Relaxed structures: amorphous In81W13Al6 oxide

A learned potential made each cell by melting and quenching, and DFT then relaxed it at 0 K.

A cell of the glass, with its volume free (Al2In30O63W5), relaxed in r2SCAN+rVV10:
100
Lattice="11.0606 0 0 0 11.0606 0 0 0 11.0606" pbc="T T T"
O 6.01 7.077 0.07
O 3.342 8.868 0.1
O 8.681 4.883 0.228
O 9.216 10.795 0.334
O 0.067 3.066 0.375
In 1.993 3.972 0.472
In 4.771 1.292 0.561
O 3.296 5.552 0.632
O 0.898 10.902 0.729
In 10.516 9.226 0.818
In 5.488 9.062 0.873
O 6.097 4.046 1.146
O 3.09 2.369 1.163
In 7.971 6.975 1.152
O 1.023 7.829 1.236
In 10.24 1.211 1.288
O 8.505 2.55 1.332
In 4.904 5.797 1.825
In 9.994 4.125 1.895
O 3.896 10.808 1.926
O 6.148 1.032 2.09
O 0.8 5.276 2.104
O 7.267 8.858 2.051
In 2.737 8.931 2.245
In 2.081 1.011 2.332
O 9.408 6.079 2.445
O 4.546 7.878 2.402
O 0.355 2.173 2.764
O 6.704 6.182 2.804
O 10.294 8.481 2.837
W 0.296 6.834 2.987
In 7.659 1.943 3.153
O 1.572 10.305 3.293
O 9.31 0.524 3.395
In 4.979 0.53 3.744
O 4.022 5.175 3.73
O 1.804 7.531 3.658
O 9.02 3.575 3.767
In 6.293 8.127 3.81
O 3.332 1.919 4.072
In 8.146 5.49 4.163
In 9.107 9.621 4.247
O 5.208 9.734 4.519
In 10.439 2.122 4.616
O 10.821 6.162 4.571
O 6.396 1.697 4.773
O 8.194 7.613 4.779
In 1.409 9.724 5.219
O 1.229 3.064 5.345
O 6.27 4.612 5.284
W 4.688 5.465 5.347
O 5.102 7.209 5.4
W 2.426 1.752 5.681
O 10.587 9.104 5.713
O 7.739 10.209 5.722
O 3.111 11.048 5.752
O 0.767 0.711 5.856
O 2.75 8.377 6.026
O 8.706 5.274 6.189
In 9.981 7.142 6.188
O 9.29 1.812 6.27
In 4.518 9.493 6.432
In 7.309 1.114 6.536
O 3.449 4.982 6.568
O 3.173 2.257 7.242
O 7.181 3.13 7.45
O 5.698 0.083 7.53
O 6.205 5.982 7.488
O 0.564 6.507 7.507
W 7.607 4.823 7.588
In 7.719 9.3 7.561
In 10.58 1.213 7.731
O 8.987 7.766 7.899
In 2.096 7.973 7.862
O 0.277 3.252 8.002
In 1.837 4.779 8.049
O 5.785 8.706 8.249
O 8.636 0.055 8.303
O 3.388 9.65 8.438
O 9.013 5.205 8.708
O 1.213 0.777 8.889
Al 2.644 1.873 8.912
O 3.246 6.547 8.928
Al 4.918 10.465 8.972
In 5.333 6.816 9.186
In 10.322 7.01 9.312
O 2.611 3.487 9.55
O 6.615 4.68 9.571
O 0.911 8.513 9.554
In 10.319 3.835 9.684
O 3.763 0.748 9.77
O 8.658 2.572 9.843
O 0.678 5.521 10.06
In 2.066 10.294 10.095
In 7.818 0.555 10.151
O 5.963 10.445 10.441
O 6.352 2.037 10.475
In 2.199 7.038 10.768
W 7.283 3.652 10.911
O 9.33 7.834 10.909

A cell of the glass, with its volume free (Al2In30O63W5), relaxed in r2SCAN+rVV10:
100
Lattice="10.8196 0 0 0 10.8196 0 0 0 10.8196" pbc="T T T"
O 7.614 0.405 0.136
In 1.269 8.409 0.277
W 4.372 9.626 0.308
In 8.664 9.351 0.427
In 5.985 2.011 0.63
O 10.019 5.129 0.579
O 10.273 0.136 0.652
In 0.713 3.66 0.667
In 4.166 4.872 0.775
O 7.169 8.129 1.255
O 10.323 8.423 1.436
O 2.569 9.585 1.416
O 7.972 2.971 1.479
In 1.361 0.529 1.738
O 2.485 4.083 1.728
O 7.388 5.581 1.747
In 8.959 1.258 1.921
O 5.321 3.624 1.991
O 4.922 9.247 2.008
In 10.353 6.472 2.158
O 4.81 6.584 2.167
O 1.749 6.883 2.189
O 0.094 2.268 2.369
O 5.743 1.021 2.463
W 6.594 7.103 2.572
O 8.429 10.234 2.761
O 0.071 4.596 3.019
In 3.301 8.03 3.006
O 2.82 1.164 3.081
In 7.151 3.994 3.123
O 8.628 7.32 3.215
In 2.223 5.138 3.488
In 6.43 10.271 3.501
In 4.53 2.366 3.563
O 0.902 10.281 3.593
In 9.911 9.149 3.859
O 6.333 8.274 3.974
O 9.125 1.956 4.106
W 10.555 3.141 4.165
O 6.61 5.795 4.264
O 3.495 9.568 4.435
O 6.359 2.732 4.529
O 3.758 4.057 4.585
O 8.953 4.322 4.625
O 10.756 7.241 4.568
W 2.39 0.121 4.671
O 3.07 6.683 4.758
O 0.903 1.803 4.888
In 8.75 6.341 5.009
O 1.056 4.277 5.2
O 5.862 -0.001 5.475
O 3.511 1.372 5.464
In 4.907 5.551 5.729
O 9.4 10.137 5.682
In 7.784 2.841 5.951
In 1.344 6.867 6.099
In 2.586 3.17 6.221
O 1.585 10.412 6.271
In 10.651 0.818 6.53
O 9.816 2.763 6.533
O 6.613 4.391 6.852
O 8.69 7.16 6.863
O 5.654 6.989 7.098
W 5.602 0.12 7.23
O 7.125 1.508 7.384
O 3.737 4.458 7.426
O 0.27 8.281 7.407
In 8.972 9.208 7.508
O 0.83 5.476 7.615
O 4.164 9.883 7.608
O 1.465 2.076 7.718
O 2.787 7.188 7.754
In 7.346 6.051 7.942
O 4.667 1.636 8.026
In 2.12 9.206 8.046
O 6.885 9.904 7.958
In 10.744 3.661 8.251
O 9.817 0.212 8.43
In 5.476 3.684 8.52
O 9.074 5.025 8.782
In 10.245 6.805 8.762
Al 2.19 5.737 8.93
In 4.713 7.342 8.883
In 8.192 1.37 9.172
In 2.905 2.191 9.334
O 8.894 8.284 9.437
O 1.659 4.075 9.596
O 1.153 10.092 9.63
O 6.352 5.574 9.684
O 10.038 2.366 9.807
O 7.038 2.963 9.805
Al 0.129 0.718 9.889
O 3.653 5.932 9.947
O 1.06 6.748 9.971
O 3.227 8.62 10.042
O 5.664 8.845 10.163
O 4.434 3.171 10.306
O 4.4 0.535 10.697
In 8.093 4.597 10.736
O 1.514 1.635 10.783

A cell of the glass, with its volume free (Al2In30O63W5), relaxed in r2SCAN+rVV10:
100
Lattice="10.8814 0 0 0 10.8814 0 0 0 10.8814" pbc="T T T"
O 7.314 10.679 0.025
In 1.505 2.156 0.106
In 9.777 7.445 0.237
O 2.88 0.563 0.333
O 9.904 9.494 0.311
O 5.89 4.994 0.366
In 6.939 1.889 0.566
O 9.003 5.289 0.591
In 0.987 10.17 0.574
O 2.421 8.674 0.776
O 3.135 3.633 0.945
O 0.674 6.535 1.067
O 6.819 8.075 1.134
In 4.042 9.949 1.407
O 0.358 1.074 1.523
O 5.011 1.819 1.557
In 5.857 6.352 1.96
In 7.418 9.903 2.03
O 9.171 7.188 2.239
O 7.786 1.438 2.438
W 4.034 3.06 2.447
O 4.208 7.616 2.354
W 9.175 5.282 2.484
In 2.129 7.288 2.472
O 10.503 4.062 2.624
O 7.614 4.466 2.785
O 5.504 10.11 2.84
O 2.493 10.438 2.817
In 9.856 0.994 3.009
O 4.649 4.709 2.962
O 2.528 2.666 3.373
O 8.92 9.996 3.366
O 0.804 8.535 3.599
O 6.573 6.982 3.908
O 5.194 2.51 4.008
In 1.12 4.115 4.047
O 2.151 5.849 4.03
In 7.363 2.659 4.127
In 9.727 8.202 4.083
In 5.12 8.456 4.183
O 9.38 5.956 4.279
W 1.837 10.113 4.449
O 0.331 0.212 4.475
O 9.377 2.296 4.611
O 3.097 8.569 4.757
In 4.804 4.367 5.239
O 2.958 0.306 5.352
In 7.619 6.066 5.521
In 4.797 1.119 5.58
O 6.859 4.133 5.628
O 5.615 9.862 5.696
O 6.898 1.443 5.795
O 8.585 8.656 5.774
O 0.477 3.842 5.942
O 4.501 6.25 5.89
In 2.517 6.954 5.923
O 3.746 2.912 6.206
O 0.515 6.834 6.337
O 1.17 9.448 6.371
In 7.661 10.485 6.362
In 9.994 2.178 6.568
O 9.269 5.902 7.095
O 0.822 1.171 7.179
O 6.789 6.847 7.253
In 2.068 2.908 7.351
O 2.017 5.147 7.518
W 0.15 5.411 7.486
Al 5.063 6.531 7.625
O 3.723 7.838 7.647
In 4.82 9.644 7.626
O 5.234 0.895 7.735
In 8.687 7.977 7.732
O 8.539 1.194 7.801
In 6.733 2.494 7.914
W 1.043 10.213 8.005
O 10.559 3.625 8.144
O 7.02 9.497 8.138
O 9.977 9.731 8.139
O 2.859 10.682 8.133
O 5.174 4.831 8.246
O 7.868 4.013 8.803
O 1.393 8.794 9.129
O 0.101 6.089 9.245
O 2.832 2.712 9.285
O 5.353 7.185 9.424
In 4.091 0.976 9.541
In 6.905 5.668 9.505
In 9.22 0.147 9.725
O 0.534 0.503 9.675
O 8.28 7.348 9.667
In 3.248 7.908 9.797
O 5.665 2.424 9.867
In 9.536 3.75 9.999
In 4.223 4.264 10.02
In 6.582 8.807 10.098
O 4.617 9.716 10.06
O 2.854 5.902 10.245
Al 1.202 5.538 10.609
O 8.881 1.978 10.709
O 0.569 3.931 10.777

A cell of the glass, with its volume free (Al3In29O60W4), relaxed in r2SCAN+rVV10:
96
Lattice="11.0952 0 0 0 11.0952 0 0 0 11.0952" pbc="T T T"
O 8.557 0.798 0.236
W 4.756 8.762 0.162
O 7.855 4.024 0.471
O 1.991 0.544 0.567
O 6.869 9.582 0.592
O 6.08 1.314 0.739
O 3.89 2.858 0.685
In 5.901 3.451 0.832
O 10.874 6.595 0.772
In 1.847 7.168 0.954
W 7.395 0.038 1.341
O 0.976 9.119 1.337
O 4.247 10.201 1.45
In 8.045 5.736 1.589
O 4.931 7.658 1.59
In 2.641 4.127 1.69
In 9.982 8.61 1.762
O 8.887 10.463 2.316
O 8.237 7.598 2.353
O 6.22 5.008 2.456
In 2.05 10.786 2.465
O 2.657 6.197 2.564
O 6.545 0.193 3.057
O 1.216 3.733 3.174
In 4.786 6.412 3.246
O 8.813 4.72 3.285
O 3.966 4.166 3.367
O 3.173 1.366 3.519
In 4.894 9.997 3.469
O 0.46 0.412 3.65
O 10.391 8.745 3.781
O 2.88 9.525 3.898
In 10.626 4.599 4.036
Al 4.144 2.644 4.231
O 5.716 8.219 4.211
In 7.851 7.912 4.324
In 9.744 10.739 4.301
In 7.087 4.225 4.362
In 1.361 1.974 4.606
O 8.716 1.471 4.726
O 5.829 2.619 4.71
In 2.487 5.143 4.695
O 0.659 5.979 5.032
In 6.795 0.731 5.186
O 4.025 6.342 5.229
O 7.906 9.887 5.211
O 6.862 6.103 5.258
O 4.893 10.938 5.435
O 10.887 3.107 5.459
In 0.192 7.974 5.458
O 2.973 3.175 5.564
O 9.286 7.331 5.832
In 2.985 10.118 5.901
Al 9.375 2.444 6.046
O 8.166 3.767 6.229
In 5.266 7.551 6.296
O 10.487 9.885 6.349
O 1.931 0.821 6.493
O 1.892 8.407 6.474
In 8.155 6.08 7.009
In 8.639 9.2 7.08
O 6.67 1.195 7.273
O 9.739 1.382 7.355
O 6.971 7.896 7.394
O 4.289 9.136 7.414
In 3.153 2.381 7.513
In 0.329 0.106 7.686
In 6.59 3.263 7.763
O 4.634 3.904 7.914
In 5.486 10.772 8.146
O 7.29 5.157 8.538
O 3.603 6.393 8.476
O 9.379 7.538 8.537
In 2.544 8.224 8.463
O 7.682 10.194 8.741
O 4.138 1.19 8.829
O 2.347 3.681 8.949
O 1.691 10.041 8.869
In 8.694 0.991 9.186
O 7.912 2.847 9.303
W 3.662 4.871 9.427
O 0.873 7.138 9.397
O 10.598 0.33 9.576
O 10.013 5.017 9.592
Al 8.253 4.534 9.905
In 7.747 8.373 9.904
W 10.328 6.766 10.014
O 5.764 7.826 10.099
O 4.889 10.282 10.121
O 5.212 4.717 10.341
O 8.342 6.455 10.705
O 3.076 8.26 10.69
O 9.796 8.67 10.743
In 0.724 10.283 10.681
In 3.947 0.907 10.989
O 2.634 5.37 10.979

A cell of the glass, with its volume free (Al2In30O63W5), relaxed in r2SCAN+rVV10:
100
Lattice="10.947 0 0 0 10.947 0 0 0 10.947" pbc="T T T"
O 4.002 9.723 0.043
In 8 1.31 0.054
O 2.507 1.352 0.056
O 6.615 2.959 0.196
O 9.439 2.934 0.348
O 1.285 9.291 0.25
O 9.439 10.765 0.349
In 7.978 4.503 0.353
Al 4.129 7.927 0.399
O 5.049 6.349 0.491
O 7.284 7.685 0.555
O 10.549 7.319 0.844
In 8.982 8.831 0.843
O 2.636 7.29 1.159
O 1.493 3.68 1.308
In 5.44 10.458 1.532
W 2.638 2.122 1.731
O 3.823 3.645 1.714
O 0.683 1.22 1.765
W 1.032 8.193 1.809
O 9.424 5.177 1.927
Al 6.119 6.799 1.883
O 4.332 1.231 1.999
O 6.813 5.073 2.048
O 5.088 8.42 1.993
In 5.895 2.982 2.107
In 10.49 3.149 2.12
O 7.438 1.214 2.294
In 2.841 5.41 2.441
O 10.399 9.192 2.45
O 1.101 6.612 2.904
O 1.801 9.369 2.969
O 7.501 7.211 3.084
O 4.71 6.235 3.222
W 8.365 5.494 3.434
O 2.335 1.767 3.504
In 0.317 10.921 3.492
O 5.978 10.657 3.61
O 8.239 3.67 3.734
O 9.492 1.099 3.903
W 7.714 0.357 3.986
In 4.3 8.288 3.98
O 5.375 2.882 4.073
O 0.062 3.496 4.084
O 8.304 9.638 4.282
In 4.309 1.115 4.426
O 2.761 4.683 4.492
O 9.621 6.262 4.457
O 3.732 10.162 4.718
In 4.902 4.81 4.819
O 7.044 5.601 4.997
In 0.833 6.734 4.954
O 2.72 7.652 5.135
In 7.608 7.84 5.187
In 9.37 2.914 5.295
In 1.681 3.065 5.386
O 0.96 0.234 5.46
O 7.337 1.156 5.562
O 5.602 8 5.61
In 2.167 9.536 5.916
O 0.275 8.469 5.979
O 3.311 1.927 6.072
O 0.531 5.41 6.506
O 10.863 2.498 6.689
O 5.355 4.329 6.782
O 8.533 3.749 7.008
In 7.242 5.286 7.127
O 8.304 7.272 7.077
O 9.187 10.39 7.069
In 0.026 0.555 7.327
O 3.129 6.354 7.343
In 4.714 7.919 7.471
In 7.422 0.289 7.639
In 4.409 2.716 7.611
O 2.226 3.745 7.64
In 10.02 8.536 7.64
O 3.323 9.542 7.76
W 1.692 5.499 7.924
O 5.497 0.981 7.993
O 6.328 9.242 8.326
O 5.919 6.341 8.443
In 9.753 3.131 8.603
O 0.759 7.176 8.617
O 0.567 10.05 8.694
O 8.458 1.55 8.934
O 0.122 4.614 9.161
O 0.474 1.822 9.273
In 2.086 8.722 9.304
In 4.935 10.5 9.34
In 7.304 7.618 9.368
O 4.099 3.331 9.563
O 8.368 5.52 9.575
O 3.859 7.619 9.568
O 9.274 8.237 9.595
In 4.475 5.389 9.713
O 2.36 5.341 9.777
In 1.937 3.234 9.886
In 10.285 6.353 10.004
In 0.414 0.271 10.699
O 6.519 10.795 10.783

A cell of the glass, with its volume free (Al2In30O63W5), relaxed in r2SCAN+rVV10:
100
Lattice="10.9448 0 0 0 10.9448 0 0 0 10.9448" pbc="T T T"
O 4.665 2.243 0.161
O 7.189 5.307 0.283
O 2.342 9.645 0.304
In 3.986 0.22 0.369
O 1.773 4.227 0.479
In 9.284 0.505 0.58
O 8.822 7.756 0.938
O 0.156 6.495 1.025
W 8.524 4.202 1.116
O 5.479 8.245 1.166
In 0.975 2.412 1.416
O 7.38 2.864 1.475
In 5.605 6.156 1.49
O 3.259 7.002 1.8
O 4.36 4.369 1.917
O 5.243 0.34 2.028
O 2.541 1.079 2.019
O 10.009 3.339 2.022
O 10.826 0.567 2.178
In 5.411 2.388 2.222
In 1.775 5.553 2.155
In 1.498 10.095 2.17
O 8.246 10.668 2.226
In 6.474 9.661 2.276
W 9.851 7.326 2.356
O 8.569 5.461 2.451
O 10.798 8.823 2.661
O 1.508 3.319 3.373
O 0.023 6.001 3.472
O 8.588 7.667 3.616
O 5.704 6.248 3.678
In 3.978 7.836 3.68
O 2.683 9.468 3.732
In 9.664 10.864 3.764
O 5.738 3.284 4.047
In 10.438 3.801 4.045
In 4.219 4.733 4.061
O 2.578 6.105 4.113
O 5.685 9.03 4.067
In 2.285 1.511 4.219
In 7.625 6.017 4.537
O 4.223 1.07 4.736
O 0.816 0.077 4.812
O 9.787 1.861 4.883
O 8.43 4.031 4.856
Al 1.064 6.298 5.128
O 7.231 1.057 5.44
O 0.35 7.885 5.361
In 4.734 10.172 5.509
O 9.123 9.985 5.562
O 0.255 4.784 5.74
In 1.775 9.319 5.744
In 5.11 2.537 5.922
O 3.678 8.338 5.922
O 3.862 4.205 6.005
W 8.206 2.522 6.059
O 8.658 6.628 6.212
O 2.099 2.233 6.34
In 10.727 0.635 6.56
Al 7.828 10.562 6.68
O 1.933 6.3 6.765
In 9.81 8.322 6.783
O 6.808 3.312 6.857
O 2.94 10.818 6.909
O 6.143 10.16 6.967
In 1.971 4.255 7.064
O 8.744 1.01 7.335
O 9.437 3.232 7.275
In 9.748 5.308 7.372
O 0.428 9.676 7.532
In 3.463 7.194 7.747
O 4.751 1.58 7.849
O 5.384 6.209 7.8
W 2.902 1.423 7.928
O 8.287 9.302 8.037
O 0.742 1.322 8.229
O 0.362 4.365 8.551
O 7.95 5.189 8.57
O 2.878 3.21 8.716
O 10.208 7.011 8.686
In 6.087 9.266 8.829
O 4.124 8.691 9.025
In 10.141 2.622 9.194
W 6.376 5.666 9.199
O 5.74 3.897 9.364
O 2.757 0.601 9.568
O 2.35 6.654 9.583
In 0.86 10.507 9.565
In 6.29 1.889 9.675
O 6.93 7.489 9.65
In 8.935 8.202 9.821
In 0.552 5.782 10.045
O 8.346 1.746 10.074
O 5.857 10.837 10.159
In 3.736 4.056 10.543
O 4.762 5.953 10.486
O 10.091 9.81 10.468
O 9.59 4.303 10.593
O 0.108 1.485 10.705
In 3.544 7.847 10.857
